Relaxed structures from a DFT study of CCHCHCCHC adsorbed on Ni(111)

They can include metastable forms and reference structures, such as a clean host or a free molecule. Learned potentials proposed many of the starting structures, and made any amorphous part.

A slab (C6H3Ni64, net moment 36.1 μB), relaxed in rev-vdW-DF2 with the first 32 atoms held:
73
Lattice="9.8909 0 0 -4.9455 8.5658 0 0 0 22.5" pbc="T T F"
Ni 0 0 6
Ni 2.473 0 6
Ni 4.946 0 6
Ni 7.418 0 6
Ni -1.236 2.141 6
Ni 1.236 2.141 6
Ni 3.709 2.141 6
Ni 6.182 2.141 6
Ni -2.473 4.283 6
Ni 0 4.283 6
Ni 2.473 4.283 6
Ni 4.946 4.283 6
Ni -3.709 6.424 6
Ni -1.236 6.424 6
Ni 1.236 6.424 6
Ni 3.709 6.424 6
Ni 0 1.428 8.019
Ni 2.473 1.428 8.019
Ni 4.946 1.428 8.019
Ni 7.418 1.428 8.019
Ni -1.236 3.569 8.019
Ni 1.236 3.569 8.019
Ni 3.709 3.569 8.019
Ni 6.182 3.569 8.019
Ni -2.473 5.71 8.019
Ni 0 5.71 8.019
Ni 2.473 5.71 8.019
Ni 4.946 5.71 8.019
Ni -3.709 7.852 8.019
Ni -1.236 7.852 8.019
Ni 1.236 7.852 8.019
Ni 3.709 7.852 8.019
Ni 1.24 0.707 10.024
Ni 3.717 0.726 10.037
Ni 6.185 0.706 10.026
Ni 8.651 0.712 10.022
Ni 0.007 2.857 10.027
Ni 2.485 2.858 10.03
Ni 7.418 2.86 10.029
Ni -1.231 5.001 10.018
Ni 1.244 5.002 10.023
Ni 3.728 4.998 10.04
Ni 6.184 4.989 10.039
Ni -2.472 7.137 10.025
Ni -0.006 7.135 10.042
Ni 4.936 7.125 10.046
Ni 4.955 2.86 10.05
Ni 2.491 7.12 10.063
Ni -0.021 0.047 12.012
Ni 2.488 0.032 12.01
Ni -1.225 2.134 12.026
Ni 1.222 2.126 12.023
Ni 6.234 2.101 12.021
Ni 0.019 4.268 12.013
Ni 2.411 4.326 12.04
Ni 1.219 6.449 12.024
Ni -3.741 6.521 12.043
Ni 0.009 8.563 12.027
Ni 2.479 8.563 12.035
Ni 3.713 2.087 12.129
Ni -2.405 4.252 12.078
Ni -1.192 6.432 12.134
Ni 5.009 4.218 12.165
Ni 3.679 6.444 12.226
C 3.615 3.501 13.233
C -2.436 5.686 13.226
C 5.095 5.529 13.569
C 6.351 6.042 14.039
C 3.008 4.478 14.072
C 3.789 5.69 14.178
H 2.157 4.279 14.731
H -3.465 6.721 14.899
H 3.588 6.429 14.962

A slab (C6H3Ni64, net moment 35.7 μB), relaxed in rev-vdW-DF2 with the first 32 atoms held:
73
Lattice="9.8909 0 0 -4.9455 8.5658 0 0 0 22.5" pbc="T T F"
Ni 0 0 6
Ni 2.473 0 6
Ni 4.946 0 6
Ni 7.418 0 6
Ni -1.236 2.141 6
Ni 1.236 2.141 6
Ni 3.709 2.141 6
Ni 6.182 2.141 6
Ni -2.473 4.283 6
Ni 0 4.283 6
Ni 2.473 4.283 6
Ni 4.946 4.283 6
Ni -3.709 6.424 6
Ni -1.236 6.424 6
Ni 1.236 6.424 6
Ni 3.709 6.424 6
Ni 0 1.428 8.019
Ni 2.473 1.428 8.019
Ni 4.946 1.428 8.019
Ni 7.418 1.428 8.019
Ni -1.236 3.569 8.019
Ni 1.236 3.569 8.019
Ni 3.709 3.569 8.019
Ni 6.182 3.569 8.019
Ni -2.473 5.71 8.019
Ni 0 5.71 8.019
Ni 2.473 5.71 8.019
Ni 4.946 5.71 8.019
Ni -3.709 7.852 8.019
Ni -1.236 7.852 8.019
Ni 1.236 7.852 8.019
Ni 3.709 7.852 8.019
Ni 1.233 0.704 10.034
Ni 3.709 0.698 10.034
Ni 6.182 0.714 10.01
Ni 8.671 0.717 10.027
Ni 4.945 2.843 10.023
Ni 0.018 2.859 10.029
Ni 7.422 2.853 10.029
Ni -1.231 4.989 10.03
Ni 3.708 4.969 9.996
Ni 2.463 7.143 10.022
Ni 4.945 7.135 10.019
Ni 2.494 2.827 10.059
Ni 1.253 5.014 10.077
Ni 6.182 5.012 10.059
Ni -2.481 7.127 10.051
Ni 0.012 7.113 10.052
Ni 7.46 0.084 12.001
Ni 1.241 2.133 12.039
Ni -1.217 2.182 12.016
Ni 2.459 4.207 12.031
Ni -2.475 4.299 12.038
Ni 0.002 4.291 12.046
Ni 4.95 4.255 12.005
Ni 3.651 6.297 11.962
Ni -1.283 6.374 12.031
Ni -0.052 8.453 12.03
Ni -2.499 8.558 12.02
Ni -0.017 0.039 12.129
Ni 6.202 2.187 12.075
Ni 3.729 2.115 12.2
Ni 6.12 6.453 12.22
Ni 1.276 6.42 12.269
C 5.053 1.351 13.238
C 4.678 7.181 13.239
C 1.683 8.086 13.569
C 5.432 0.211 14.005
C 3.666 6.555 14.038
C 2.281 6.95 14.203
H 3.982 5.707 14.658
H -0.096 8.432 14.871
H 1.743 6.454 15.024

A slab (C6H3Ni64, net moment 36.3 μB), relaxed in rev-vdW-DF2 with the first 32 atoms held:
73
Lattice="9.8909 0 0 -4.9455 8.5658 0 0 0 22.5" pbc="T T F"
Ni 0 0 6
Ni 2.473 0 6
Ni 4.946 0 6
Ni 7.418 0 6
Ni -1.236 2.141 6
Ni 1.236 2.141 6
Ni 3.709 2.141 6
Ni 6.182 2.141 6
Ni -2.473 4.283 6
Ni 0 4.283 6
Ni 2.473 4.283 6
Ni 4.946 4.283 6
Ni -3.709 6.424 6
Ni -1.236 6.424 6
Ni 1.236 6.424 6
Ni 3.709 6.424 6
Ni 0 1.428 8.019
Ni 2.473 1.428 8.019
Ni 4.946 1.428 8.019
Ni 7.418 1.428 8.019
Ni -1.236 3.569 8.019
Ni 1.236 3.569 8.019
Ni 3.709 3.569 8.019
Ni 6.182 3.569 8.019
Ni -2.473 5.71 8.019
Ni 0 5.71 8.019
Ni 2.473 5.71 8.019
Ni 4.946 5.71 8.019
Ni -3.709 7.852 8.019
Ni -1.236 7.852 8.019
Ni 1.236 7.852 8.019
Ni 3.709 7.852 8.019
Ni 1.242 0.71 10.019
Ni 3.718 0.713 10.026
Ni 6.197 0.703 10.041
Ni 8.653 0.703 10.033
Ni 0.012 2.848 10.019
Ni 4.958 2.848 10.027
Ni 7.429 2.862 10.042
Ni -1.221 4.993 10.016
Ni 3.712 4.98 10.04
Ni 6.193 4.991 10.034
Ni -2.466 7.135 10.013
Ni 2.472 7.132 10.023
Ni 4.95 7.124 10.024
Ni 2.481 2.877 10.061
Ni 1.256 5.001 10.053
Ni 0.011 7.13 10.056
Ni 0.037 0.004 12.016
Ni 2.483 0.002 12.022
Ni 4.924 0.042 12.024
Ni 1.277 2.089 12.018
Ni 3.729 2.142 12.036
Ni 6.197 2.136 12.035
Ni 8.67 2.103 12.012
Ni 0.06 4.186 12.041
Ni 4.992 4.241 12.022
Ni -3.691 6.431 12.012
Ni 3.799 6.37 12.028
Ni 7.44 0.044 12.129
Ni 7.409 4.261 12.134
Ni -1.262 6.461 12.074
Ni 2.532 4.262 12.233
Ni 1.2 6.476 12.168
C -1.239 5.023 13.217
C 2.607 7.191 13.227
C 1.116 5.176 13.582
C -0.143 4.677 14.049
C 3.21 6.217 14.073
C 2.422 5.012 14.191
H 4.065 6.416 14.726
H -0.229 4.01 14.918
H 2.623 4.274 14.977

A slab (C6H3Ni64, net moment 35.7 μB), relaxed in rev-vdW-DF2 with the first 32 atoms held:
73
Lattice="9.8909 0 0 -4.9455 8.5658 0 0 0 22.5" pbc="T T F"
Ni 0 0 6
Ni 2.473 0 6
Ni 4.946 0 6
Ni 7.418 0 6
Ni -1.236 2.141 6
Ni 1.236 2.141 6
Ni 3.709 2.141 6
Ni 6.182 2.141 6
Ni -2.473 4.283 6
Ni 0 4.283 6
Ni 2.473 4.283 6
Ni 4.946 4.283 6
Ni -3.709 6.424 6
Ni -1.236 6.424 6
Ni 1.236 6.424 6
Ni 3.709 6.424 6
Ni 0 1.428 8.019
Ni 2.473 1.428 8.019
Ni 4.946 1.428 8.019
Ni 7.418 1.428 8.019
Ni -1.236 3.569 8.019
Ni 1.236 3.569 8.019
Ni 3.709 3.569 8.019
Ni 6.182 3.569 8.019
Ni -2.473 5.71 8.019
Ni 0 5.71 8.019
Ni 2.473 5.71 8.019
Ni 4.946 5.71 8.019
Ni -3.709 7.852 8.019
Ni -1.236 7.852 8.019
Ni 1.236 7.852 8.019
Ni 3.709 7.852 8.019
Ni 3.711 0.719 10.02
Ni 6.211 0.722 10.029
Ni 0.007 2.837 10.031
Ni 2.477 2.851 10.012
Ni 4.954 2.867 10.046
Ni 7.435 2.859 10.029
Ni -1.228 5.005 10.044
Ni 1.241 4.98 10.014
Ni 3.714 5 10.019
Ni -2.46 7.136 10.041
Ni 0.002 7.14 10.013
Ni 2.465 7.146 10.028
Ni 4.96 7.143 10.018
Ni 1.265 0.698 10.056
Ni 8.647 0.688 10.086
Ni 6.175 4.989 10.06
Ni 0.061 0.035 12.04
Ni 5 0.137 11.982
Ni 1.252 2.116 12.034
Ni 8.657 2.128 12.049
Ni 3.697 2.176 12.005
Ni 6.214 2.214 12.021
Ni -0.015 4.235 12.021
Ni -2.467 4.284 12.042
Ni 1.198 6.341 12.002
Ni -3.681 6.429 12.02
Ni 3.773 6.536 12.009
Ni 2.437 4.246 12.07
Ni -1.22 6.385 12.136
Ni 4.925 4.309 12.21
Ni -2.407 8.533 12.207
Ni 2.429 8.559 12.266
C 3.589 5.093 13.225
C -0.989 7.806 13.246
C 2.004 6.916 13.577
C 3.215 6.236 13.992
C 0.015 8.431 14.054
C 1.397 8.036 14.225
H 4.639 0.711 14.674
H 3.805 6.58 14.854
H 1.936 8.536 15.043

A slab (C6H3Ni64, net moment 36.5 μB), relaxed in rev-vdW-DF2 with the first 32 atoms held:
73
Lattice="9.8909 0 0 -4.9455 8.5658 0 0 0 22.5" pbc="T T F"
Ni 0 0 6
Ni 2.473 0 6
Ni 4.946 0 6
Ni 7.418 0 6
Ni -1.236 2.141 6
Ni 1.236 2.141 6
Ni 3.709 2.141 6
Ni 6.182 2.141 6
Ni -2.473 4.283 6
Ni 0 4.283 6
Ni 2.473 4.283 6
Ni 4.946 4.283 6
Ni -3.709 6.424 6
Ni -1.236 6.424 6
Ni 1.236 6.424 6
Ni 3.709 6.424 6
Ni 0 1.428 8.019
Ni 2.473 1.428 8.019
Ni 4.946 1.428 8.019
Ni 7.418 1.428 8.019
Ni -1.236 3.569 8.019
Ni 1.236 3.569 8.019
Ni 3.709 3.569 8.019
Ni 6.182 3.569 8.019
Ni -2.473 5.71 8.019
Ni 0 5.71 8.019
Ni 2.473 5.71 8.019
Ni 4.946 5.71 8.019
Ni -3.709 7.852 8.019
Ni -1.236 7.852 8.019
Ni 1.236 7.852 8.019
Ni 3.709 7.852 8.019
Ni 1.242 0.7 10.025
Ni 3.715 0.705 10.043
Ni 6.178 0.71 10.014
Ni 8.667 0.705 10.013
Ni 2.479 2.848 10.023
Ni 4.946 2.843 10.027
Ni 7.42 2.847 10.031
Ni 0.011 2.851 10.02
Ni -1.228 4.995 10.023
Ni 1.241 5.007 10.046
Ni 3.714 4.999 10.04
Ni 6.185 4.992 10.024
Ni -2.471 7.134 10.027
Ni 0.015 7.132 10.053
Ni 2.477 7.128 10.056
Ni 4.929 7.117 10.061
Ni 7.446 0.058 12.031
Ni -1.218 2.14 12.017
Ni 1.211 2.103 12.021
Ni 6.216 2.156 12.037
Ni -0.014 4.243 12.011
Ni -2.458 4.278 12.023
Ni -1.264 6.399 12.022
Ni 6.183 6.415 12.026
Ni -2.473 8.551 12.023
Ni 4.95 8.551 12.025
Ni 4.918 0.028 12.108
Ni 3.709 2.101 12.119
Ni 2.481 4.229 12.057
Ni 4.998 4.275 12.063
Ni 1.222 6.334 12.182
Ni 3.707 6.433 12.202
C 3.765 3.536 13.236
C 1.26 7.977 13.209
C 2.708 6.164 13.851
C 1.639 7.039 14.19
C 3.706 3.995 14.571
C 3.164 5.236 14.844
H 1.058 6.9 15.115
H 4.042 3.344 15.387
H 3.054 5.542 15.891
